Relaxed crystal structures

SrRu2Ge2 (I4/mmm), relaxed in PBE:
{"group": "I4/mmm", "cell": {"a": 4.348, "c": 10.38}, "sites": [["Sr", "2a", 0, 0, 0], ["Ru", "4d", 0, 0.5, 0.25], ["Ge", "4e", 0, 0, 0.3589]]}

SrAlGe (P-6m2), relaxed in PBE:
{"group": "P-6m2", "cell": {"a": 4.332, "c": 4.754}, "sites": [["Sr", "1a", 0, 0, 0], ["Al", "1d", "1/3", "2/3", 0.5], ["Ge", "1f", "2/3", "1/3", 0.5]]}

BaSrGe2 (Pmmn), relaxed in PBE:
{"group": "Pmmn", "origin": 2, "cell": {"a": 4.94, "b": 4.289, "c": 11.853}, "sites": [["Ba", "2a", 0.25, 0.25, 0.1161], ["Ge", "2a", 0.25, 0.25, 0.8049], ["Ge", "2b", 0.25, 0.75, 0.671], ["Sr", "2b", 0.25, 0.75, 0.3897]]}

SrCo2Ge2 (I4/mmm), relaxed in PBE:
{"group": "I4/mmm", "cell": {"a": 4.032, "c": 10.929}, "sites": [["Sr", "2a", 0, 0, 0], ["Co", "4d", 0, 0.5, 0.25], ["Ge", "4e", 0, 0, 0.3594]]}

SrRh2Ge2 (I4/mmm), relaxed in PBE:
{"group": "I4/mmm", "cell": {"a": 4.224, "c": 10.901}, "sites": [["Sr", "2a", 0, 0, 0], ["Rh", "4d", 0, 0.5, 0.25], ["Ge", "4e", 0, 0, 0.3675]]}

CsSrGe2 (Pmmn), relaxed in PBE:
{"group": "Pmmn", "origin": 2, "cell": {"a": 5.073, "b": 4.168, "c": 13.402}, "sites": [["Cs", "2a", 0.25, 0.25, 0.1155], ["Ge", "2a", 0.25, 0.25, 0.7636], ["Ge", "2b", 0.25, 0.75, 0.6489], ["Sr", "2b", 0.25, 0.75, 0.3986]]}

CsSr4Ge5 (Cmcm), relaxed in PBE:
{"group": "Cmcm", "cell": {"a": 4.902, "b": 61.796, "c": 4.207}, "sites": [["Cs", "4c", 0, 0.2764, 0.25], ["Sr", "4c", 0, 0.0674, 0.25], ["Sr", "4c", 0, 0.4746, 0.25], ["Sr", "4c", 0, 0.6614, 0.25], ["Sr", "4c", 0, 0.8817, 0.25], ["Ge", "4c", 0, 0.0132, 0.25], ["Ge", "4c", 0, 0.1967, 0.25], ["Ge", "4c", 0, 0.4205, 0.25], ["Ge", "4c", 0, 0.6057, 0.25], ["Ge", "4c", 0, 0.8283, 0.25]]}

RbSr4Ge5 (Cmcm), relaxed in PBE:
{"group": "Cmcm", "cell": {"a": 4.902, "b": 59.927, "c": 4.203}, "sites": [["Rb", "4c", 0, 0.2729, 0.25], ["Sr", "4c", 0, 0.0696, 0.25], ["Sr", "4c", 0, 0.4738, 0.25], ["Sr", "4c", 0, 0.6665, 0.25], ["Sr", "4c", 0, 0.8779, 0.25], ["Ge", "4c", 0, 0.0136, 0.25], ["Ge", "4c", 0, 0.2032, 0.25], ["Ge", "4c", 0, 0.418, 0.25], ["Ge", "4c", 0, 0.609, 0.25], ["Ge", "4c", 0, 0.8228, 0.25]]}
